Relaxed crystal structures

BaLaScTiO6 (R3), relaxed in r2SCAN:
{"group": "R3", "cell": {"a": 5.691, "c": 13.976}, "sites": [["Ba", "3a", 0, 0, 0.25], ["La", "3a", 0, 0, 0.7435], ["Ti", "3a", 0, 0, -0.0006], ["Sc", "3a", 0, 0, 0.4999], ["O", "9b", 0.231, 0.9089, 0.0846], ["O", "9b", 0.8054, 0.132, 0.9244]]}

BaLaLuTiO6 (Pc), relaxed in r2SCAN:
{"group": "Pn", "cell": {"a": 5.775, "b": 5.829, "c": 8.155, "beta": 90.4}, "sites": [["Ba", "2a", 0.497, 0.2406, 0.75], ["La", "2a", 0.5113, 0.2915, 0.2499], ["Ti", "2a", 0.499, 0.7523, 0.0001], ["Lu", "2a", -0.0002, 0.2401, 0.0008], ["O", "2a", 0.2247, 0.9472, 0.9519], ["O", "2a", 0.744, 0.5186, 0.0282], ["O", "2a", 0.2688, 0.4988, 0.9648], ["O", "2a", 0.6923, 0.0236, 0.0442], ["O", "2a", 0.4511, 0.7233, 0.235], ["O", "2a", 0.5937, 0.7583, 0.7623]]}

BaMgThTiO6 (Pc), relaxed in r2SCAN:
{"group": "Pn", "cell": {"a": 5.593, "b": 5.718, "c": 7.912, "beta": 90.14}, "sites": [["Ba", "2a", 0.497, 0.2334, 0.75], ["Th", "2a", 0.5134, 0.3032, 0.2523], ["Ti", "2a", 0.4991, 0.7558, 0], ["Mg", "2a", -0.0002, 0.2403, -0.0003], ["O", "2a", 0.2079, 0.9448, 0.9465], ["O", "2a", 0.7506, 0.5182, 0.0243], ["O", "2a", 0.2631, 0.4983, 0.9644], ["O", "2a", 0.6853, 0.0399, 0.0494], ["O", "2a", 0.4573, 0.7153, 0.2399], ["O", "2a", 0.6033, 0.7614, 0.7556]]}

BaSr2TiO5 (P4/ncc), relaxed in r2SCAN:
{"group": "P4/ncc", "origin": 2, "cell": {"a": 7.059, "c": 11.47}, "sites": [["Ba", "4c", 0.25, 0.25, 0.9992], ["Sr", "8f", 0.9322, 0.0678, 0.25], ["Ti", "4b", 0.75, 0.25, 0], ["O", "16g", 0.8931, 0.3885, 0.0991], ["O", "4c", 0.25, 0.25, 0.2536]]}

BaLa2TiO6 (Pc), relaxed in r2SCAN:
{"group": "Pn", "cell": {"a": 5.935, "b": 6.037, "c": 8.4, "beta": 91.12}, "sites": [["Ba", "2a", 0.495, 0.2359, 0.75], ["La", "2a", 0.5192, 0.3098, 0.2469], ["Ti", "2a", 0.5005, 0.7513, -0.0023], ["La", "2a", 0.0013, 0.2278, 0.0005], ["O", "2a", 0.2289, 0.9218, 0.9358], ["O", "2a", 0.7438, 0.5287, 0.0385], ["O", "2a", 0.2862, 0.4923, 0.9479], ["O", "2a", 0.6628, 0.0228, 0.0559], ["O", "2a", 0.4311, 0.7068, 0.223], ["O", "2a", 0.6218, 0.7667, 0.7741]]}

BaLuYTiO6 (Pc), relaxed in r2SCAN:
{"group": "Pn", "cell": {"a": 5.671, "b": 5.819, "c": 8.022, "beta": 90.79}, "sites": [["Ba", "2a", 0.497, 0.2376, 0.75], ["Y", "2a", 0.5249, 0.3114, 0.2485], ["Ti", "2a", 0.499, 0.7527, -0.0001], ["Lu", "2a", 0.0016, 0.2345, 0.002], ["O", "2a", 0.2116, 0.9335, 0.9374], ["O", "2a", 0.7395, 0.5097, 0.0375], ["O", "2a", 0.2637, 0.5005, 0.9531], ["O", "2a", 0.673, 0.0353, 0.0571], ["O", "2a", 0.4452, 0.707, 0.234], ["O", "2a", 0.6301, 0.763, 0.7636]]}
